Relaxed structures from a DFT study of InMe3 adsorbed on Ru(0001), with a full layer of H in fcc hollows

They can include metastable forms and reference structures, such as a clean host or a free molecule. Learned potentials proposed many of the starting structures, and made any amorphous part.

A slab (C3H25InRu64), relaxed in r2SCAN+rVV10 with the first 32 atoms held:
93
Lattice="10.788 0 0 -5.394 9.3427 0 0 0 28" pbc="T T F"
Ru 0 1.557 5
Ru 2.697 1.557 5
Ru 5.394 1.557 5
Ru 8.091 1.557 5
Ru -1.349 3.893 5
Ru 1.349 3.893 5
Ru 4.045 3.893 5
Ru 6.743 3.893 5
Ru -2.697 6.229 5
Ru 0 6.229 5
Ru 2.697 6.229 5
Ru 5.394 6.229 5
Ru -4.045 8.564 5
Ru -1.349 8.564 5
Ru 1.349 8.564 5
Ru 4.045 8.564 5
Ru 1.349 0.779 7.126
Ru 4.045 0.779 7.126
Ru 6.743 0.779 7.126
Ru 9.44 0.779 7.126
Ru 0 3.114 7.126
Ru 2.697 3.114 7.126
Ru 5.394 3.114 7.126
Ru 8.091 3.114 7.126
Ru -1.349 5.45 7.126
Ru 1.349 5.45 7.126
Ru 4.045 5.45 7.126
Ru 6.743 5.45 7.126
Ru -2.697 7.786 7.126
Ru 0 7.786 7.126
Ru 2.697 7.786 7.126
Ru 5.394 7.786 7.126
Ru 0.005 1.554 9.234
Ru 2.701 1.555 9.234
Ru 5.399 1.555 9.228
Ru 8.097 1.554 9.233
Ru -1.343 3.89 9.233
Ru 1.353 3.89 9.233
Ru 4.05 3.89 9.232
Ru 6.748 3.89 9.232
Ru -2.692 6.226 9.228
Ru 0.005 6.226 9.233
Ru 2.703 6.226 9.229
Ru 5.399 6.226 9.232
Ru -4.041 8.562 9.233
Ru -1.343 8.561 9.233
Ru 1.353 8.562 9.233
Ru 4.051 8.562 9.233
Ru 1.353 0.776 11.343
Ru 4.057 0.775 11.335
Ru 6.746 0.775 11.336
Ru 9.451 0.776 11.343
Ru 0.008 3.106 11.343
Ru 2.71 3.113 11.336
Ru 5.402 3.109 11.336
Ru 8.094 3.113 11.336
Ru -1.343 5.449 11.335
Ru 1.358 5.449 11.335
Ru 4.051 5.447 11.336
Ru 6.751 5.446 11.336
Ru -2.688 7.778 11.335
Ru 0.008 7.782 11.339
Ru 2.703 7.778 11.336
Ru 5.402 7.776 11.336
H 1.374 2.34 12.372
H 4.053 2.33 12.375
H 6.756 2.33 12.375
H 9.435 2.339 12.372
H -2.686 4.663 12.375
H 0.01 4.68 12.351
H 2.705 4.663 12.375
H 5.404 4.666 12.369
H -4.036 7.004 12.375
H -1.338 7.002 12.376
H 1.358 7.002 12.377
H 4.057 7.004 12.375
H -2.676 9.331 12.352
H 0.01 9.336 12.376
H 2.695 9.331 12.351
H 5.403 9.319 12.372
H 2.728 1.019 14.629
H 8.064 1.006 14.626
H -0.892 4.193 14.626
H 0.888 4.195 14.636
H -3.552 8.819 14.632
H 3.565 8.81 14.634
In 0.001 1.56 14.749
C 1.876 0.483 15.047
C 8.918 0.475 15.047
C -0.004 3.723 15.048
H 2.012 0.407 16.13
H 8.78 0.401 16.129
H -0.01 3.878 16.13

A slab (C3H25InRu64), relaxed in r2SCAN+rVV10 with the first 32 atoms held:
93
Lattice="10.788 0 0 -5.394 9.3427 0 0 0 28" pbc="T T F"
Ru 0 1.557 5
Ru 2.697 1.557 5
Ru 5.394 1.557 5
Ru 8.091 1.557 5
Ru -1.349 3.893 5
Ru 1.349 3.893 5
Ru 4.045 3.893 5
Ru 6.743 3.893 5
Ru -2.697 6.229 5
Ru 0 6.229 5
Ru 2.697 6.229 5
Ru 5.394 6.229 5
Ru -4.045 8.564 5
Ru -1.349 8.564 5
Ru 1.349 8.564 5
Ru 4.045 8.564 5
Ru 1.349 0.779 7.126
Ru 4.045 0.779 7.126
Ru 6.743 0.779 7.126
Ru 9.44 0.779 7.126
Ru 0 3.114 7.126
Ru 2.697 3.114 7.126
Ru 5.394 3.114 7.126
Ru 8.091 3.114 7.126
Ru -1.349 5.45 7.126
Ru 1.349 5.45 7.126
Ru 4.045 5.45 7.126
Ru 6.743 5.45 7.126
Ru -2.697 7.786 7.126
Ru 0 7.786 7.126
Ru 2.697 7.786 7.126
Ru 5.394 7.786 7.126
Ru 0.005 1.554 9.233
Ru 2.702 1.555 9.231
Ru 5.398 1.555 9.232
Ru 8.096 1.554 9.232
Ru -1.343 3.89 9.231
Ru 1.354 3.89 9.233
Ru 4.051 3.89 9.232
Ru 6.747 3.89 9.233
Ru -2.692 6.226 9.232
Ru 0.006 6.226 9.232
Ru 2.702 6.226 9.232
Ru 5.399 6.226 9.232
Ru -4.04 8.561 9.232
Ru -1.344 8.561 9.233
Ru 1.354 8.561 9.231
Ru 4.05 8.561 9.233
Ru 1.35 0.777 11.332
Ru 4.054 0.774 11.341
Ru 6.755 0.777 11.332
Ru 9.446 0.775 11.338
Ru 0.007 3.11 11.338
Ru 2.705 3.11 11.337
Ru 5.402 3.111 11.338
Ru 8.099 3.11 11.338
Ru -1.34 5.44 11.333
Ru 1.356 5.446 11.338
Ru 4.053 5.445 11.338
Ru 6.75 5.445 11.337
Ru -2.689 7.783 11.341
Ru 0.008 7.78 11.338
Ru 2.705 7.782 11.337
Ru 5.401 7.781 11.338
H -1.339 2.33 12.376
H 1.358 2.336 12.37
H 4.058 2.328 12.372
H 6.753 2.334 12.373
H -2.69 4.664 12.372
H 0.014 4.665 12.375
H 2.706 4.666 12.374
H 5.404 4.664 12.375
H -4.038 7.005 12.369
H -1.335 7.001 12.361
H 1.358 7 12.371
H 4.056 7.003 12.374
H -5.388 9.333 12.373
H -2.685 9.334 12.364
H 0.006 9.341 12.358
H 2.71 9.334 12.373
H 6.397 0.555 14.639
H 1.613 0.745 14.63
H 2.988 1.873 14.648
H -1.541 5.858 14.64
H -3.208 6.477 14.642
H 1.283 8.142 14.637
In -1.445 8.619 14.846
C 2.583 0.959 15.082
C -2.217 6.591 15.081
C 0.699 8.948 15.08
H 2.436 1.119 16.154
H -2.289 6.393 16.154
H 0.912 8.981 16.152

A slab (C3H25InRu64), relaxed in r2SCAN+rVV10 with the first 32 atoms held:
93
Lattice="10.788 0 0 -5.394 9.3427 0 0 0 28" pbc="T T F"
Ru 0 1.557 5
Ru 2.697 1.557 5
Ru 5.394 1.557 5
Ru 8.091 1.557 5
Ru -1.349 3.893 5
Ru 1.349 3.893 5
Ru 4.045 3.893 5
Ru 6.743 3.893 5
Ru -2.697 6.229 5
Ru 0 6.229 5
Ru 2.697 6.229 5
Ru 5.394 6.229 5
Ru -4.045 8.564 5
Ru -1.349 8.564 5
Ru 1.349 8.564 5
Ru 4.045 8.564 5
Ru 1.349 0.779 7.126
Ru 4.045 0.779 7.126
Ru 6.743 0.779 7.126
Ru 9.44 0.779 7.126
Ru 0 3.114 7.126
Ru 2.697 3.114 7.126
Ru 5.394 3.114 7.126
Ru 8.091 3.114 7.126
Ru -1.349 5.45 7.126
Ru 1.349 5.45 7.126
Ru 4.045 5.45 7.126
Ru 6.743 5.45 7.126
Ru -2.697 7.786 7.126
Ru 0 7.786 7.126
Ru 2.697 7.786 7.126
Ru 5.394 7.786 7.126
Ru 0.005 1.555 9.232
Ru 2.702 1.555 9.231
Ru 5.399 1.554 9.23
Ru 8.096 1.555 9.231
Ru -1.343 3.89 9.233
Ru 1.354 3.889 9.231
Ru 4.05 3.891 9.235
Ru 6.748 3.889 9.232
Ru -2.692 6.226 9.231
Ru 0.005 6.226 9.233
Ru 2.702 6.225 9.231
Ru 5.399 6.226 9.231
Ru -4.041 8.562 9.235
Ru -1.344 8.562 9.23
Ru 1.354 8.562 9.236
Ru 4.051 8.561 9.232
Ru 1.357 0.777 11.336
Ru 4.053 0.774 11.337
Ru 6.75 0.777 11.339
Ru 9.445 0.777 11.335
Ru 0.009 3.11 11.338
Ru 2.702 3.109 11.339
Ru 5.404 3.107 11.336
Ru 8.098 3.109 11.338
Ru -1.342 5.447 11.338
Ru 1.355 5.443 11.334
Ru 4.051 5.445 11.34
Ru 6.754 5.446 11.334
Ru -2.687 7.78 11.338
Ru 0.004 7.782 11.337
Ru 2.704 7.784 11.336
Ru 5.403 7.78 11.34
H 5.406 4.66 12.348
H 0.011 0.002 12.351
H 8.099 0 12.373
H -1.337 2.33 12.374
H 1.359 2.331 12.379
H 4.053 2.331 12.373
H 6.753 2.331 12.378
H -2.687 4.664 12.374
H 0.009 4.667 12.374
H 2.708 4.663 12.374
H -4.029 7.004 12.372
H -1.339 7.002 12.378
H 1.347 7.001 12.351
H 4.057 6.998 12.378
H -2.687 9.334 12.373
H 0.012 9.338 12.374
H 4.476 4.168 14.647
H 1.646 8.06 14.649
H -4.366 8.575 14.611
H 10.358 0.246 14.719
H 6.089 4.916 14.689
H 1.492 6.289 14.697
In 4.185 6.928 14.839
C 5.079 4.956 15.099
C 2.031 7.146 15.102
C 5.451 8.688 15.093
H 5.136 4.771 16.175
H 1.843 7.193 16.179
H 5.612 8.803 16.169

A slab (C3H25InRu64), relaxed in r2SCAN+rVV10 with the first 32 atoms held:
93
Lattice="10.788 0 0 -5.394 9.3427 0 0 0 28" pbc="T T F"
Ru 0 1.557 5
Ru 2.697 1.557 5
Ru 5.394 1.557 5
Ru 8.091 1.557 5
Ru -1.349 3.893 5
Ru 1.349 3.893 5
Ru 4.045 3.893 5
Ru 6.743 3.893 5
Ru -2.697 6.229 5
Ru 0 6.229 5
Ru 2.697 6.229 5
Ru 5.394 6.229 5
Ru -4.045 8.564 5
Ru -1.349 8.564 5
Ru 1.349 8.564 5
Ru 4.045 8.564 5
Ru 1.349 0.779 7.126
Ru 4.045 0.779 7.126
Ru 6.743 0.779 7.126
Ru 9.44 0.779 7.126
Ru 0 3.114 7.126
Ru 2.697 3.114 7.126
Ru 5.394 3.114 7.126
Ru 8.091 3.114 7.126
Ru -1.349 5.45 7.126
Ru 1.349 5.45 7.126
Ru 4.045 5.45 7.126
Ru 6.743 5.45 7.126
Ru -2.697 7.786 7.126
Ru 0 7.786 7.126
Ru 2.697 7.786 7.126
Ru 5.394 7.786 7.126
Ru 0.006 1.555 9.23
Ru 2.702 1.554 9.235
Ru 5.399 1.554 9.232
Ru 8.095 1.554 9.236
Ru -1.343 3.889 9.23
Ru 1.353 3.89 9.23
Ru 4.05 3.89 9.232
Ru 6.748 3.891 9.231
Ru -2.692 6.226 9.232
Ru 0.005 6.226 9.235
Ru 2.702 6.226 9.231
Ru 5.399 6.226 9.233
Ru -4.041 8.562 9.231
Ru -1.343 8.562 9.232
Ru 1.353 8.561 9.232
Ru 4.051 8.562 9.232
Ru 1.353 0.774 11.338
Ru 4.052 0.773 11.338
Ru 6.751 0.777 11.337
Ru 9.45 0.774 11.336
Ru 0.007 3.11 11.337
Ru 2.703 3.113 11.337
Ru 5.403 3.113 11.335
Ru 8.099 3.114 11.338
Ru -1.343 5.443 11.336
Ru 1.359 5.444 11.338
Ru 4.052 5.446 11.338
Ru 6.752 5.445 11.338
Ru -2.693 7.781 11.335
Ru 0.008 7.781 11.34
Ru 2.706 7.778 11.335
Ru 5.402 7.783 11.338
H -1.342 2.332 12.373
H 1.358 2.328 12.373
H 4.054 2.34 12.354
H 6.753 2.337 12.37
H -2.687 4.665 12.379
H 0.013 4.668 12.372
H 2.706 4.666 12.379
H 5.403 4.665 12.374
H -4.034 7 12.374
H -1.344 6.996 12.352
H 1.361 6.997 12.371
H 4.056 7.003 12.374
H -5.384 9.337 12.378
H -2.695 9.336 12.369
H 0.01 9.336 12.378
H 2.716 9.334 12.352
H 2.932 1.273 14.613
H 7.749 1.309 14.609
H -0.031 6.473 14.606
H -1.713 7.034 14.741
H 2.712 8.915 14.741
H 4.251 2.457 14.755
In -0.042 9.251 14.835
C 7.466 0.379 15.1
C 3.878 1.494 15.106
C -0.694 7.184 15.098
H 7.629 0.496 16.176
H 3.698 1.566 16.182
H -0.671 6.986 16.174

The free adsorbate (C3H9In), relaxed in r2SCAN+rVV10:
13
C3H9In
In 0 -0.001 0
C 0.004 2.168 0.028
H -0.597 2.534 0.862
H -0.447 2.549 -0.89
H 1.011 2.574 0.115
C 1.877 -1.088 -0.029
H 2.428 -0.848 -0.94
H 1.725 -2.166 0.013
H 2.498 -0.786 0.816
C -1.881 -1.081 0.001
H -1.991 -1.621 0.943
H -2.734 -0.414 -0.118
H -1.893 -1.819 -0.802

A slab (C3H25InRu64), relaxed in rev-vdW-DF2 with the first 32 atoms held:
93
Lattice="10.8452 0 0 -5.4226 9.3922 0 0 0 28.1484" pbc="T T F"
Ru 0 1.565 5.027
Ru 2.711 1.565 5.027
Ru 5.423 1.565 5.027
Ru 8.134 1.565 5.027
Ru -1.356 3.914 5.027
Ru 1.356 3.914 5.027
Ru 4.066 3.914 5.027
Ru 6.779 3.914 5.027
Ru -2.711 6.262 5.027
Ru 0 6.262 5.027
Ru 2.711 6.262 5.027
Ru 5.423 6.262 5.027
Ru -4.066 8.609 5.027
Ru -1.356 8.609 5.027
Ru 1.356 8.609 5.027
Ru 4.066 8.609 5.027
Ru 1.356 0.783 7.164
Ru 4.066 0.783 7.164
Ru 6.779 0.783 7.164
Ru 9.49 0.783 7.164
Ru 0 3.131 7.164
Ru 2.711 3.131 7.164
Ru 5.423 3.131 7.164
Ru 8.134 3.131 7.164
Ru -1.356 5.479 7.164
Ru 1.356 5.479 7.164
Ru 4.066 5.479 7.164
Ru 6.779 5.479 7.164
Ru -2.711 7.827 7.164
Ru 0 7.827 7.164
Ru 2.711 7.827 7.164
Ru 5.423 7.827 7.164
Ru 0.005 1.563 9.281
Ru 2.716 1.563 9.281
Ru 5.428 1.563 9.278
Ru 8.139 1.562 9.281
Ru -1.35 3.911 9.281
Ru 1.36 3.91 9.281
Ru 4.072 3.91 9.28
Ru 6.784 3.91 9.281
Ru -2.706 6.259 9.278
Ru 0.005 6.259 9.281
Ru 2.717 6.259 9.278
Ru 5.428 6.259 9.28
Ru -4.062 8.607 9.281
Ru -1.35 8.607 9.281
Ru 1.36 8.607 9.281
Ru 4.072 8.607 9.281
Ru 1.36 0.781 11.399
Ru 4.076 0.779 11.394
Ru 6.782 0.779 11.394
Ru 9.499 0.78 11.4
Ru 0.007 3.124 11.4
Ru 2.722 3.129 11.395
Ru 5.429 3.126 11.395
Ru 8.137 3.129 11.394
Ru -1.351 5.477 11.394
Ru 1.364 5.477 11.394
Ru 4.072 5.476 11.395
Ru 6.786 5.475 11.395
Ru -2.703 7.821 11.394
Ru 0.007 7.823 11.398
Ru 2.717 7.821 11.394
Ru 5.43 7.818 11.394
H 4.073 2.342 12.443
H 6.79 2.343 12.443
H 9.487 2.35 12.441
H 1.377 2.351 12.44
H -2.7 4.689 12.443
H 0.009 4.701 12.424
H 2.718 4.689 12.443
H 5.431 4.691 12.438
H -4.058 7.042 12.443
H -1.346 7.04 12.443
H 1.364 7.039 12.443
H 4.077 7.042 12.443
H -2.694 9.383 12.425
H 0.009 9.386 12.443
H 2.712 9.383 12.423
H 5.43 9.373 12.44
H 8.089 1.014 14.742
H -0.937 4.208 14.738
H 2.717 1.047 14.75
H 0.858 4.221 14.762
H -3.594 8.878 14.753
H 3.572 8.856 14.755
In -0.023 1.573 14.914
C 1.872 0.495 15.182
C 8.938 0.474 15.18
C -0.042 3.754 15.181
H 2.024 0.41 16.269
H 8.783 0.392 16.267
H -0.058 3.928 16.268

A slab (C3H25InRu64), relaxed in vdW-DF2 with the first 32 atoms held:
93
Lattice="11.1785 0 0 -5.5893 9.6809 0 0 0 29.0136" pbc="T T F"
Ru 0 1.613 5.181
Ru 2.795 1.613 5.181
Ru 5.589 1.613 5.181
Ru 8.384 1.613 5.181
Ru -1.398 4.034 5.181
Ru 1.398 4.034 5.181
Ru 4.191 4.034 5.181
Ru 6.987 4.034 5.181
Ru -2.795 6.455 5.181
Ru 0 6.455 5.181
Ru 2.795 6.455 5.181
Ru 5.589 6.455 5.181
Ru -4.191 8.874 5.181
Ru -1.398 8.874 5.181
Ru 1.398 8.874 5.181
Ru 4.191 8.874 5.181
Ru 1.398 0.807 7.384
Ru 4.191 0.807 7.384
Ru 6.987 0.807 7.384
Ru 9.782 0.807 7.384
Ru 0 3.227 7.384
Ru 2.795 3.227 7.384
Ru 5.589 3.227 7.384
Ru 8.384 3.227 7.384
Ru -1.398 5.647 7.384
Ru 1.398 5.647 7.384
Ru 4.191 5.647 7.384
Ru 6.987 5.647 7.384
Ru -2.795 8.068 7.384
Ru 0 8.068 7.384
Ru 2.795 8.068 7.384
Ru 5.589 8.068 7.384
Ru 0.005 1.611 9.564
Ru 2.801 1.611 9.566
Ru 5.594 1.61 9.566
Ru 8.39 1.61 9.565
Ru -1.392 4.031 9.564
Ru 1.403 4.031 9.566
Ru 4.198 4.031 9.565
Ru 6.992 4.03 9.568
Ru -2.789 6.451 9.567
Ru 0.006 6.451 9.566
Ru 2.8 6.451 9.566
Ru 5.595 6.451 9.565
Ru -4.186 8.871 9.565
Ru -1.391 8.871 9.567
Ru 1.403 8.871 9.566
Ru 4.197 8.87 9.566
Ru 1.405 0.8 11.742
Ru 4.199 0.804 11.748
Ru 6.992 0.804 11.747
Ru 9.789 0.805 11.746
Ru 0.006 3.223 11.747
Ru 2.805 3.225 11.744
Ru 5.595 3.223 11.749
Ru 8.388 3.224 11.741
Ru -1.39 5.644 11.745
Ru 1.404 5.645 11.748
Ru 4.199 5.644 11.747
Ru 6.993 5.644 11.748
Ru -2.788 8.064 11.749
Ru 0.007 8.063 11.748
Ru 2.8 8.062 11.746
Ru 5.598 8.061 11.746
H 8.388 -0.001 12.759
H -1.38 2.412 12.775
H 1.4 2.423 12.753
H 4.197 2.416 12.772
H 6.993 2.416 12.771
H -2.791 4.839 12.763
H 0.009 4.833 12.768
H 2.8 4.838 12.77
H 5.595 4.836 12.77
H -4.185 7.258 12.773
H -1.392 7.258 12.77
H 1.403 7.256 12.772
H 4.2 7.259 12.769
H -5.585 9.674 12.763
H -2.788 9.678 12.77
H 0.008 9.678 12.771
H 8.56 0.075 15.322
H 2.125 1.082 15.275
H 2.111 2.865 15.327
H 8.517 3.753 15.309
H -1.13 4.668 15.27
H 4.526 8.882 15.276
In -0.532 1.945 15.65
C 1.709 1.956 15.776
C -1.679 3.869 15.769
C 3.96 9.67 15.773
H 1.987 1.926 16.831
H -1.807 4.128 16.822
H 3.85 9.417 16.829
